Relaxed structures from a DFT study of Hf on S's site in free-standing monolayer 1T-HfS2

They can include metastable forms and reference structures, such as a clean host or a free molecule. Learned potentials proposed many of the starting structures, and made any amorphous part.

A slab (Hf37S71, charge +2, net moment 2 μB), relaxed in r2SCAN+rVV10:
108
Lattice="21.7999 0 0 -10.8999 18.8793 0 0 0 19" pbc="T T F"
S 1.918 0.99 7.646
S 19.897 1.107 7.858
S -0.093 4.241 7.858
S 3.783 4.266 7.926
S 10.913 16.616 7.926
S 5.528 1.089 8.019
S -7.262 16.693 8.02
S 16.304 1.091 8.136
S 18.069 4.252 8.085
S -1.876 7.361 8.137
S 1.837 7.354 8.096
S -3.614 16.77 8.143
S 7.267 16.757 8.096
S 9.114 1.08 8.196
S 12.713 1.081 8.223
S 7.337 4.237 8.184
S 5.495 7.353 8.208
S -3.663 10.476 8.225
S -0.003 10.486 8.179
S 3.661 10.483 8.204
S -5.462 13.592 8.198
S -1.818 13.619 8.193
S 1.829 13.627 8.199
S 5.469 13.614 8.205
S 9.096 13.59 8.21
S 12.716 13.553 8.186
S 0.013 16.79 8.192
S 3.634 16.785 8.178
S 10.909 4.222 8.286
S 14.511 4.225 8.259
S 9.105 7.348 8.302
S 12.708 7.347 8.325
S 16.314 7.347 8.26
S 7.293 10.474 8.27
S 10.906 10.468 8.303
S 14.515 10.467 8.288
Hf 1.819 3.15 8.947
Hf 10.899 18.875 8.946
Hf -7.2 18.841 9.216
Hf 19.889 3.201 9.292
Hf 18.156 0 9.452
Hf 5.504 3.195 9.454
Hf -0.006 6.303 9.452
Hf 3.627 6.28 9.533
Hf 9.092 15.745 9.534
Hf 12.702 15.661 9.456
Hf 16.317 3.143 9.64
Hf -3.647 6.323 9.641
Hf -1.81 9.442 9.613
Hf 1.821 9.437 9.593
Hf -3.62 12.575 9.641
Hf 0.01 12.582 9.627
Hf 3.639 12.583 9.644
Hf -5.423 15.706 9.567
Hf -1.801 15.723 9.602
Hf 1.825 15.726 9.626
Hf 5.455 15.73 9.593
Hf -3.596 18.869 9.566
Hf 0.016 18.874 9.639
Hf 3.635 18.872 9.612
Hf 9.102 3.143 9.696
Hf 12.712 3.15 9.705
Hf 7.276 6.316 9.699
Hf 14.528 6.296 9.745
Hf 5.447 9.437 9.671
Hf 9.083 9.44 9.746
Hf 16.345 9.442 9.708
Hf -7.254 12.572 9.699
Hf 7.267 12.59 9.672
Hf 10.885 12.567 9.701
Hf 10.904 6.295 9.767
Hf 12.717 9.435 9.769
S 3.433 2.06 10.78
S 1.749 4.988 10.758
S -9.152 18.022 10.779
S 9.272 18.018 10.758
S 18.315 2.095 10.897
S -1.74 5.117 10.897
S -5.565 17.897 10.878
S 7.177 2.088 10.999
S 5.372 5.163 11.003
S 0.013 8.299 10.987
S 3.597 8.311 11.031
S -3.652 14.713 11.043
S -7.303 14.767 11.001
S 7.318 14.756 11.032
S 10.932 14.792 11.005
S -1.85 17.833 11.042
S 5.535 17.866 10.986
S 10.894 2.072 11.119
S 14.577 2.074 11.092
S 16.403 5.213 11.102
S -3.591 8.364 11.094
S 7.234 8.376 11.148
S -1.804 11.522 11.066
S 1.817 11.506 11.057
S 5.444 11.54 11.1
S -5.431 11.556 11.121
S 9.079 11.572 11.149
S -0.001 14.685 11.056
S 3.66 14.7 11.057
S 1.836 17.828 11.065
S 9.048 5.221 11.151
S 12.727 5.222 11.177
S 10.892 8.395 11.198
S 14.557 8.392 11.178
S 12.719 11.579 11.153
Hf 1.105 1.459 11.354

A slab (Hf37S71, charge +2), relaxed in r2SCAN+rVV10:
108
Lattice="21.7999 0 0 -10.8999 18.8793 0 0 0 19" pbc="T T F"
S 19.833 1.068 7.814
S -0.092 4.316 7.813
S 3.898 4.363 7.886
S 10.887 16.47 7.887
S 5.492 1.071 8.077
S 16.272 1.083 8.107
S 18.094 4.237 8.079
S -1.885 7.392 8.107
S 1.856 7.403 8.057
S -7.265 16.734 8.078
S 7.233 16.717 8.057
S 9.101 1.078 8.207
S 12.696 1.079 8.216
S 7.361 4.24 8.184
S 14.521 4.214 8.248
S 16.327 7.343 8.248
S 5.545 7.402 8.17
S -3.67 10.491 8.216
S -0.017 10.512 8.155
S 3.674 10.501 8.175
S 7.308 10.465 8.245
S 9.079 13.523 8.17
S 12.725 13.531 8.185
S -5.467 13.605 8.207
S -1.837 13.635 8.193
S 1.813 13.637 8.178
S 5.459 13.594 8.175
S -3.635 16.783 8.174
S -0.01 16.799 8.193
S 3.604 16.784 8.155
S 1.733 1.097 8.286
S 10.922 4.216 8.28
S 9.13 7.349 8.283
S 12.725 7.337 8.308
S 10.918 10.445 8.283
S 14.527 10.459 8.28
Hf 1.887 3.494 8.949
Hf 10.634 18.646 8.951
Hf 19.947 3.168 9.272
Hf -0.016 6.387 9.421
Hf -7.142 18.807 9.391
Hf 7.177 18.846 9.421
Hf 5.498 3.21 9.485
Hf 3.698 6.39 9.504
Hf 1.821 9.476 9.546
Hf 9.032 15.629 9.504
Hf 5.421 15.711 9.546
Hf 12.686 15.659 9.486
Hf 7.311 0.003 9.595
Hf 16.34 3.14 9.621
Hf -3.633 6.305 9.621
Hf -1.825 9.465 9.602
Hf -0.003 12.597 9.612
Hf 3.624 12.591 9.617
Hf -5.43 15.693 9.596
Hf -1.813 15.73 9.612
Hf 1.806 15.729 9.612
Hf 3.607 18.874 9.601
Hf 10.907 0.003 9.651
Hf 9.099 3.154 9.697
Hf 12.719 3.15 9.705
Hf 7.309 6.316 9.679
Hf 14.546 6.286 9.725
Hf 9.101 9.429 9.74
Hf 16.348 9.436 9.705
Hf 5.47 9.464 9.658
Hf 10.901 12.538 9.68
Hf -3.632 12.578 9.651
Hf 7.256 12.556 9.659
Hf 14.534 12.569 9.697
Hf 10.923 6.289 9.751
Hf 12.732 9.422 9.752
S 3.489 2.18 10.828
S 1.789 5.152 10.766
S -9.226 17.915 10.829
S 9.148 17.9 10.767
S 18.333 2.063 10.856
S -1.704 5.118 10.856
Hf 1.169 1.424 10.956
S 7.196 2.105 11.017
S 5.392 5.222 10.993
S 0.021 8.343 10.968
S 3.604 8.369 11.017
S 1.81 11.521 11.036
S -7.308 14.741 11.018
S 3.644 14.697 11.036
S 7.271 14.72 11.017
S 10.89 14.745 10.993
S 5.502 17.836 10.968
S -5.523 17.873 10.988
S 10.904 2.078 11.12
S 14.59 2.067 11.077
S 9.065 5.234 11.147
S 16.421 5.203 11.086
S -3.578 8.357 11.078
S 7.245 8.385 11.132
S -5.431 11.544 11.12
S -1.804 11.531 11.064
S 5.431 11.548 11.09
S 9.077 11.559 11.133
S 12.716 11.558 11.148
S -3.652 14.708 11.062
S -0.006 14.687 11.055
S -1.847 17.835 11.062
S 1.828 17.823 11.063
S 12.744 5.222 11.168
S 10.906 8.387 11.187
S 14.566 8.378 11.169

A slab (Hf37S71, charge +2, net moment 2 μB), relaxed in r2SCAN+rVV10:
108
Lattice="21.7999 0 0 -10.8999 18.8793 0 0 0 19" pbc="T T F"
S 19.865 1.07 7.859
S -0.049 4.267 7.878
S 3.909 4.369 7.875
S 10.886 16.459 7.887
S 18.081 4.245 8.047
S 5.487 1.047 8.106
S 16.277 1.078 8.095
S -1.874 7.383 8.095
S 1.862 7.392 8.064
S 5.541 7.401 8.146
S -0.012 10.511 8.138
S 9.074 13.532 8.145
S 7.243 16.716 8.062
S -7.256 16.784 8.099
S 3.605 16.779 8.138
S 9.098 1.07 8.194
S 12.695 1.071 8.192
S 7.354 4.227 8.163
S 10.92 4.21 8.24
S 14.521 4.21 8.213
S 9.13 7.345 8.239
S 16.333 7.34 8.212
S 10.917 10.443 8.234
S -3.661 10.494 8.189
S 3.671 10.5 8.159
S 7.302 10.468 8.207
S 14.533 10.46 8.235
S 12.731 13.532 8.155
S -5.461 13.621 8.188
S -1.833 13.64 8.18
S 1.811 13.638 8.162
S 5.458 13.596 8.158
S -3.639 16.781 8.17
S -0.013 16.792 8.181
S 12.728 7.333 8.259
S 1.7 1.127 8.368
Hf 1.985 3.515 9.007
Hf 10.631 18.596 8.998
Hf 19.877 3.203 9.267
Hf -0.015 6.377 9.417
Hf 7.174 18.84 9.42
Hf 5.523 3.179 9.502
Hf 3.725 6.419 9.518
Hf 1.819 9.48 9.534
Hf 9.035 15.598 9.524
Hf 5.421 15.709 9.532
Hf 12.706 15.673 9.471
Hf -7.172 18.839 9.52
Hf 16.313 3.135 9.608
Hf -3.648 6.331 9.609
Hf 7.314 6.31 9.65
Hf -1.822 9.469 9.58
Hf 5.483 9.473 9.636
Hf 7.259 12.548 9.635
Hf 10.911 12.541 9.639
Hf -3.634 12.585 9.629
Hf -0.006 12.601 9.598
Hf 3.623 12.593 9.596
Hf -5.444 15.706 9.59
Hf -1.819 15.733 9.613
Hf 1.802 15.728 9.6
Hf -3.61 18.876 9.583
Hf -0.003 18.875 9.633
Hf 3.6 18.866 9.578
Hf 9.108 3.149 9.664
Hf 12.711 3.148 9.667
Hf 10.921 6.293 9.705
Hf 14.538 6.291 9.686
Hf 9.108 9.428 9.694
Hf 12.731 9.425 9.698
Hf 16.341 9.449 9.663
Hf 14.533 12.578 9.659
S 3.53 2.241 10.847
S 1.809 5.172 10.794
S 9.129 17.884 10.792
S 18.305 2.076 10.852
S -1.726 5.128 10.853
S -9.243 17.823 10.856
Hf 1.24 1.334 10.968
S 7.218 2.109 11.022
S 5.42 5.246 10.981
S 0.019 8.344 10.956
S 3.615 8.387 11.012
S -1.806 11.528 11.044
S 1.812 11.523 11.021
S -7.304 14.718 11.01
S -0.004 14.683 11.046
S 3.643 14.694 11.021
S 7.26 14.703 11.012
S 10.891 14.707 10.981
S 1.83 17.823 11.047
S 5.492 17.834 10.959
S -5.492 17.86 11.035
S 10.907 2.082 11.095
S 14.577 2.068 11.057
S 9.076 5.236 11.112
S 12.741 5.224 11.127
S 16.41 5.209 11.058
S -3.585 8.366 11.055
S 7.258 8.39 11.096
S 10.912 8.386 11.141
S 14.562 8.381 11.124
S -5.433 11.537 11.088
S 5.434 11.548 11.07
S 9.081 11.547 11.093
S 12.718 11.549 11.106
S -3.654 14.701 11.051
S -1.839 17.834 11.053

A slab (Hf37S71, charge +2, net moment 4 μB), relaxed in r2SCAN+rVV10:
108
Lattice="21.7999 0 0 -10.8999 18.8793 0 0 0 19" pbc="T T F"
S 19.916 1.052 7.912
S -0.036 4.252 7.912
S 3.875 4.349 7.888
S 10.888 16.496 7.888
S 18.077 4.247 8.015
S 5.443 1.05 8.146
S 16.291 1.074 8.08
S -1.868 7.381 8.08
S 1.857 7.388 8.066
S 5.529 7.393 8.13
S -0.012 10.51 8.118
S 3.663 10.499 8.138
S 9.078 13.54 8.129
S 12.728 13.546 8.15
S 1.808 13.64 8.138
S 5.455 13.604 8.137
S 7.247 16.724 8.065
S -7.271 16.787 8.146
S 3.608 16.781 8.117
S 9.084 1.067 8.178
S 12.697 1.069 8.168
S 7.349 4.23 8.15
S 10.916 4.207 8.207
S 14.523 4.21 8.186
S 9.125 7.346 8.208
S 12.728 7.335 8.224
S 16.332 7.344 8.186
S 10.917 10.45 8.208
S -3.661 10.495 8.168
S 7.297 10.471 8.174
S 14.531 10.468 8.206
S -5.465 13.625 8.177
S -1.835 13.644 8.162
S -3.65 16.791 8.169
S -0.018 16.793 8.162
S 1.708 1.112 8.437
Hf 1.976 3.527 9.071
Hf 10.65 18.551 9.071
Hf 19.836 3.231 9.266
Hf -0.022 6.388 9.427
Hf 7.174 18.85 9.426
Hf 5.557 3.2 9.506
Hf 3.726 6.425 9.523
Hf 1.817 9.48 9.522
Hf 9.015 15.586 9.522
Hf 12.724 15.613 9.506
Hf 5.415 15.712 9.522
Hf 7.306 0 9.597
Hf 12.709 3.149 9.637
Hf 16.295 3.139 9.593
Hf 9.118 3.151 9.65
Hf -3.655 6.344 9.593
Hf 7.32 6.322 9.632
Hf 16.344 9.445 9.637
Hf -1.823 9.475 9.561
Hf 5.476 9.476 9.606
Hf 7.248 12.545 9.606
Hf 10.901 12.526 9.631
Hf -3.63 12.586 9.611
Hf -0.005 12.601 9.579
Hf 3.617 12.595 9.573
Hf 14.547 12.554 9.649
Hf -5.43 15.698 9.597
Hf -1.815 15.732 9.599
Hf 1.802 15.73 9.579
Hf -7.152 18.813 9.585
Hf 0.002 18.877 9.611
Hf 3.6 18.867 9.561
Hf 10.923 6.292 9.673
Hf 14.535 6.292 9.658
Hf 9.107 9.426 9.66
Hf 12.729 9.42 9.672
S 1.809 5.194 10.827
S 9.123 17.862 10.826
S 18.294 2.087 10.851
S 3.595 2.253 10.937
S -1.744 5.139 10.851
S -9.237 17.786 10.936
Hf 1.355 1.315 11.043
S 7.234 2.115 11.03
S 14.571 2.07 11.043
S 16.402 5.214 11.038
S 5.434 5.257 10.979
S -3.591 8.372 11.043
S 0.016 8.355 10.953
S 3.619 8.397 11.009
S -1.804 11.529 11.029
S 1.812 11.528 11.003
S 5.432 11.548 11.045
S -7.298 14.703 11.029
S -3.641 14.691 11.046
S -0.001 14.685 11.031
S 3.639 14.692 11.003
S 7.254 14.693 11.008
S 10.881 14.691 10.978
S -1.827 17.834 11.046
S 1.83 17.824 11.029
S 5.489 17.835 10.952
S 10.913 2.081 11.073
S 9.083 5.242 11.09
S 12.739 5.226 11.096
S 7.259 8.397 11.07
S 10.909 8.386 11.112
S 14.561 8.381 11.096
S -5.429 11.534 11.073
S 9.074 11.541 11.07
S 12.719 11.539 11.089
S -5.465 17.839 11.072

A slab (Hf37S71), relaxed in r2SCAN+rVV10:
108
Lattice="21.7999 0 0 -10.8999 18.8793 0 0 0 19" pbc="T T F"
S 1.918 0.995 7.587
S 19.933 1.096 7.933
S -0.066 4.217 7.934
S 3.769 4.238 7.991
S 10.931 16.642 7.988
S 5.522 1.073 8.062
S 18.082 4.244 8.101
S 1.832 7.347 8.109
S -7.251 16.708 8.06
S 7.27 16.766 8.107
S 9.099 1.064 8.211
S 12.711 1.067 8.229
S 16.32 1.079 8.163
S 7.302 4.207 8.191
S 5.48 7.346 8.19
S -1.857 7.352 8.166
S -3.651 10.484 8.231
S 0.002 10.486 8.194
S 3.651 10.483 8.202
S 7.286 10.477 8.236
S -5.454 13.613 8.21
S -1.818 13.627 8.214
S 1.825 13.63 8.212
S 5.463 13.622 8.2
S 9.094 13.606 8.189
S 12.726 13.596 8.188
S -3.62 16.773 8.178
S 0.005 16.786 8.213
S 3.636 16.781 8.192
S 10.906 4.206 8.264
S 14.523 4.212 8.252
S 9.098 7.338 8.262
S 12.716 7.342 8.288
S 16.331 7.342 8.253
S 10.911 10.475 8.26
S 14.528 10.476 8.264
Hf 0.102 0.047 9.07
Hf 1.826 3.042 9.073
Hf 3.591 0.025 9.275
Hf 19.898 3.194 9.323
Hf 5.423 3.147 9.529
Hf 3.615 6.236 9.548
Hf 0.033 6.264 9.501
Hf -9.098 15.757 9.527
Hf 9.127 15.78 9.546
Hf 7.31 18.866 9.497
Hf 16.322 3.131 9.649
Hf -1.802 9.434 9.625
Hf 1.83 9.42 9.614
Hf 0.006 12.582 9.644
Hf 3.65 12.577 9.646
Hf -1.819 15.734 9.64
Hf 1.824 15.73 9.642
Hf 5.475 15.732 9.612
Hf -5.461 15.756 9.601
Hf -3.659 18.876 9.601
Hf 3.647 18.869 9.622
Hf 10.893 -0.001 9.657
Hf 9.054 3.138 9.678
Hf 12.694 3.143 9.689
Hf -3.634 6.325 9.651
Hf 7.254 6.284 9.659
Hf 10.892 6.292 9.719
Hf 14.53 6.295 9.718
Hf 5.451 9.418 9.653
Hf 9.078 9.443 9.693
Hf 12.714 9.448 9.719
Hf -5.458 9.461 9.69
Hf -7.275 12.616 9.676
Hf -3.636 12.593 9.659
Hf 7.287 12.598 9.652
Hf 10.902 12.602 9.656
S 1.77 5.031 10.832
S 9.245 17.979 10.828
S 3.489 2.081 10.89
S 18.308 2.101 10.934
S -1.749 5.119 10.935
S -5.582 17.906 10.937
S -9.137 17.953 10.886
S 7.202 2.083 11.04
S 5.389 5.192 11.03
S 0.017 8.311 11.011
S 3.614 8.322 11.034
S -7.286 14.745 11.039
S 7.316 14.735 11.032
S 10.915 14.762 11.028
S 5.528 17.857 11.007
S 10.893 2.084 11.116
S 14.569 2.078 11.095
S 9.052 5.23 11.125
S 12.72 5.23 11.147
S 16.391 5.22 11.099
S -3.599 8.369 11.097
S 7.248 8.375 11.112
S 10.893 8.395 11.148
S 14.547 8.395 11.148
S -5.442 11.55 11.116
S -1.806 11.521 11.078
S 1.823 11.508 11.065
S 5.456 11.534 11.081
S 9.089 11.562 11.11
S 12.713 11.571 11.123
S -3.653 14.709 11.068
S 0.005 14.681 11.077
S 3.662 14.694 11.064
S -1.848 17.835 11.068
S 1.837 17.829 11.076
Hf 1.196 1.395 11.413

A slab (Hf37S71), relaxed in r2SCAN+rVV10:
108
Lattice="21.7999 0 0 -10.8999 18.8793 0 0 0 19" pbc="T T F"
S 19.834 1.077 7.899
S -0.099 4.31 7.899
S 3.888 4.365 7.876
S 10.879 16.477 7.875
S 5.479 1.003 8.123
S 16.278 1.075 8.137
S 7.348 4.208 8.148
S -1.876 7.391 8.137
S 1.848 7.407 8.067
S 5.524 7.405 8.119
S 9.066 13.54 8.119
S 12.746 13.558 8.147
S 7.226 16.721 8.068
S -7.211 16.778 8.123
S 9.086 1.048 8.226
S 12.693 1.058 8.229
S 10.926 4.193 8.241
S 14.54 4.197 8.238
S 18.162 4.198 8.157
S 9.133 7.341 8.202
S 12.741 7.327 8.247
S 16.352 7.335 8.238
S 10.925 10.445 8.202
S -3.653 10.504 8.228
S -0.026 10.521 8.175
S 3.658 10.51 8.159
S 7.294 10.473 8.178
S 14.548 10.466 8.24
S -5.448 13.633 8.225
S -1.838 13.649 8.234
S 1.796 13.647 8.196
S 5.444 13.603 8.16
S -3.634 16.782 8.229
S -0.023 16.793 8.235
S 3.592 16.788 8.175
S 1.728 1.1 8.35
Hf 1.918 3.491 9.025
Hf 10.653 18.62 9.025
Hf -1.756 3.112 9.455
Hf 5.416 3.137 9.489
Hf 0.003 6.371 9.45
Hf 3.719 6.378 9.511
Hf 1.822 9.472 9.548
Hf 9.053 15.616 9.512
Hf 5.424 15.712 9.548
Hf -9.092 15.767 9.488
Hf 7.2 18.837 9.451
Hf 7.25 0.021 9.637
Hf 14.51 0.002 9.632
Hf 16.371 3.142 9.631
Hf -3.618 6.276 9.631
Hf 7.29 6.275 9.596
Hf -1.831 9.459 9.631
Hf 5.487 9.455 9.62
Hf 7.272 12.547 9.62
Hf -0.013 12.602 9.642
Hf 3.626 12.59 9.608
Hf 10.927 12.575 9.595
Hf -5.477 15.737 9.637
Hf 1.796 15.736 9.642
Hf -7.221 18.852 9.618
Hf 10.885 0.009 9.684
Hf 9.054 3.148 9.656
Hf 12.711 3.15 9.686
Hf 10.909 6.286 9.671
Hf 14.547 6.286 9.684
Hf 9.107 9.426 9.654
Hf 12.727 9.435 9.671
Hf 16.344 9.443 9.686
Hf -7.282 12.61 9.655
Hf -3.649 12.595 9.683
Hf -1.84 15.746 9.679
S 3.501 2.276 10.839
S 1.813 5.201 10.811
S -9.304 17.855 10.839
S 9.119 17.855 10.811
S 18.299 2.042 10.934
S -1.702 5.158 10.934
Hf 1.193 1.41 10.959
S 7.206 2.13 11.046
S 5.429 5.26 10.972
S 0.031 8.359 10.988
S 3.625 8.384 11.002
S 1.822 11.522 11.043
S -7.325 14.719 11.045
S 3.649 14.687 11.043
S 7.268 14.694 11.003
S 10.877 14.693 10.972
S 5.493 17.819 10.989
S 10.898 2.102 11.111
S 14.58 2.08 11.084
S 9.064 5.25 11.089
S 12.731 5.238 11.125
S 16.402 5.214 11.09
S -3.595 8.359 11.083
S 7.264 8.386 11.058
S 10.905 8.388 11.111
S 14.546 8.382 11.124
S -5.455 11.537 11.11
S -1.808 11.53 11.091
S 5.444 11.541 11.058
S 9.087 11.542 11.058
S 12.702 11.551 11.088
S -3.66 14.7 11.106
S 0.002 14.683 11.095
S -1.844 17.846 11.106
S 1.827 17.827 11.092
S -5.497 17.857 11.108

A slab (Hf37S71, net moment 2 μB), relaxed in r2SCAN+rVV10:
108
Lattice="21.7999 0 0 -10.8999 18.8793 0 0 0 19" pbc="T T F"
S 1.933 0.981 7.6
S 19.919 1.092 7.909
S -0.069 4.23 7.909
S 3.744 4.222 7.941
S 10.932 16.673 7.942
S 5.509 1.05 8.035
S -7.238 16.73 8.036
S 16.321 1.079 8.133
S 7.302 4.198 8.145
S 18.107 4.23 8.083
S 1.826 7.344 8.078
S 5.473 7.342 8.14
S -1.857 7.351 8.133
S 9.095 13.615 8.14
S 12.732 13.603 8.146
S -3.619 16.773 8.146
S 7.269 16.772 8.078
S 9.1 1.058 8.175
S 12.713 1.064 8.197
S 10.909 4.203 8.22
S 14.528 4.211 8.215
S 9.1 7.338 8.209
S 12.719 7.341 8.242
S 16.334 7.339 8.216
S -3.648 10.484 8.197
S -0.003 10.487 8.16
S 3.646 10.483 8.158
S 7.281 10.48 8.183
S 10.912 10.476 8.209
S 14.532 10.477 8.22
S -5.449 13.616 8.176
S -1.818 13.63 8.184
S 1.821 13.632 8.175
S 5.461 13.626 8.158
S 0.004 16.785 8.183
S 3.633 16.785 8.16
Hf 0.079 0.064 9.071
Hf 1.802 3.047 9.07
Hf 3.573 0.035 9.333
Hf 19.932 3.176 9.336
Hf 5.418 3.131 9.475
Hf 3.618 6.232 9.502
Hf 0.022 6.266 9.469
Hf -9.086 15.767 9.476
Hf 9.128 15.778 9.502
Hf 7.3 18.874 9.469
Hf 7.236 -0.001 9.561
Hf 10.892 -0.001 9.625
Hf 9.06 3.138 9.631
Hf 16.334 3.137 9.614
Hf -3.632 6.311 9.614
Hf 7.249 6.277 9.607
Hf -1.805 9.434 9.596
Hf 1.83 9.421 9.575
Hf 5.454 9.417 9.605
Hf 9.079 9.442 9.638
Hf -7.271 12.611 9.632
Hf -3.636 12.594 9.626
Hf 0.006 12.581 9.609
Hf 3.65 12.577 9.602
Hf 7.288 12.595 9.605
Hf 10.904 12.61 9.607
Hf -1.821 15.735 9.614
Hf 1.824 15.73 9.608
Hf 5.473 15.73 9.575
Hf -5.465 15.76 9.562
Hf 3.644 18.872 9.596
Hf 12.701 3.146 9.651
Hf 10.888 6.294 9.669
Hf 14.528 6.296 9.677
Hf 12.709 9.45 9.67
Hf -5.457 9.453 9.652
S 1.77 5.029 10.808
S 9.245 17.978 10.808
S 3.516 2.118 10.87
S 18.298 2.097 10.921
S -1.751 5.13 10.921
S -9.159 17.923 10.871
S -5.565 17.897 10.933
S 7.197 2.092 10.999
S 5.393 5.2 10.977
S 0.017 8.314 10.977
S 3.615 8.319 10.988
S -1.806 11.522 11.046
S 1.827 11.509 11.027
S 5.458 11.533 11.035
S -7.297 14.747 11
S -3.657 14.708 11.035
S 0.006 14.681 11.045
S 3.663 14.69 11.027
S 7.32 14.736 10.988
S 10.909 14.755 10.977
S -1.849 17.839 11.034
S 1.835 17.829 11.046
S 5.525 17.854 10.977
S 10.891 2.088 11.076
S 14.569 2.083 11.06
S 9.051 5.231 11.075
S 12.717 5.233 11.104
S 16.388 5.222 11.065
S -3.603 8.367 11.061
S 7.249 8.376 11.057
S 10.89 8.397 11.1
S 14.543 8.396 11.105
S -5.446 11.55 11.076
S 9.087 11.56 11.057
S 12.711 11.572 11.076
Hf 1.201 1.405 11.4

A slab (Hf37S71, net moment 4 μB), relaxed in r2SCAN+rVV10:
108
Lattice="21.7999 0 0 -10.8999 18.8793 0 0 0 19" pbc="T T F"
S 1.933 0.982 7.661
S 19.885 1.111 7.913
S -0.103 4.25 7.912
S 3.775 4.259 7.924
S 10.916 16.627 7.924
S 5.525 1.061 8.046
S -7.24 16.711 8.045
S 18.107 4.229 8.136
S 1.825 7.358 8.114
S 7.257 16.766 8.114
S 9.11 1.067 8.211
S 12.713 1.072 8.244
S 16.309 1.088 8.164
S 7.317 4.212 8.189
S -1.871 7.358 8.164
S 5.482 7.351 8.189
S -3.655 10.48 8.243
S -0.009 10.489 8.197
S 3.651 10.487 8.208
S 7.284 10.478 8.242
S -5.453 13.603 8.211
S -1.82 13.626 8.222
S 1.822 13.632 8.217
S 5.461 13.621 8.208
S 9.092 13.602 8.189
S 12.727 13.583 8.188
S -3.615 16.771 8.165
S 0.006 16.789 8.222
S 3.628 16.789 8.198
S 10.909 4.21 8.276
S 14.522 4.215 8.271
S 9.102 7.342 8.274
S 12.717 7.342 8.305
S 16.327 7.342 8.271
S 10.909 10.472 8.274
S 14.525 10.473 8.275
Hf 0.004 0.001 8.991
Hf 1.818 3.144 8.991
Hf -7.257 18.874 9.31
Hf 19.936 3.174 9.404
Hf 5.451 3.153 9.486
Hf 0.001 6.296 9.494
Hf 3.628 6.262 9.54
Hf 12.711 15.728 9.486
Hf 9.108 15.754 9.539
Hf 7.265 18.877 9.494
Hf -1.813 9.438 9.643
Hf 1.825 9.43 9.61
Hf -5.446 15.737 9.588
Hf -1.814 15.731 9.643
Hf 5.463 15.731 9.61
Hf -3.635 18.874 9.589
Hf 3.636 18.877 9.643
Hf 10.9 -0.001 9.667
Hf 9.079 3.14 9.687
Hf 12.713 3.147 9.711
Hf 16.339 3.143 9.664
Hf -3.635 6.305 9.664
Hf 7.259 6.29 9.669
Hf 10.895 6.294 9.738
Hf 14.531 6.295 9.738
Hf -5.452 9.442 9.71
Hf 5.452 9.428 9.662
Hf 9.083 9.44 9.71
Hf 12.713 9.444 9.737
Hf -7.263 12.593 9.686
Hf -3.632 12.587 9.666
Hf 0.005 12.581 9.652
Hf 3.641 12.582 9.653
Hf 7.278 12.591 9.662
Hf 10.898 12.594 9.669
Hf 1.823 15.731 9.652
S 3.455 2.099 10.816
S 1.763 5.002 10.798
S -9.174 17.983 10.816
S 9.266 17.998 10.798
S -5.561 17.894 10.942
S 7.177 2.094 11.03
S 18.297 2.08 10.961
S -1.736 5.14 10.961
S 5.383 5.185 11.009
S 0.019 8.311 11.017
S 3.607 8.315 11.04
S 7.32 14.745 11.04
S -7.309 14.763 11.029
S 10.918 14.771 11.009
S 5.529 17.854 11.017
S 10.888 2.082 11.127
S 14.57 2.08 11.119
S 9.047 5.228 11.137
S 16.392 5.22 11.125
S -3.6 8.367 11.119
S 7.242 8.375 11.121
S -1.807 11.524 11.094
S 1.823 11.508 11.073
S 5.453 11.536 11.095
S -5.442 11.556 11.126
S 9.085 11.567 11.121
S 12.713 11.577 11.136
S -3.657 14.711 11.069
S 0 14.684 11.09
S 3.662 14.693 11.073
S -1.852 17.837 11.069
S 1.833 17.829 11.094
S 12.72 5.231 11.168
S 10.889 8.397 11.173
S 14.547 8.395 11.167
Hf 1.089 1.468 11.339
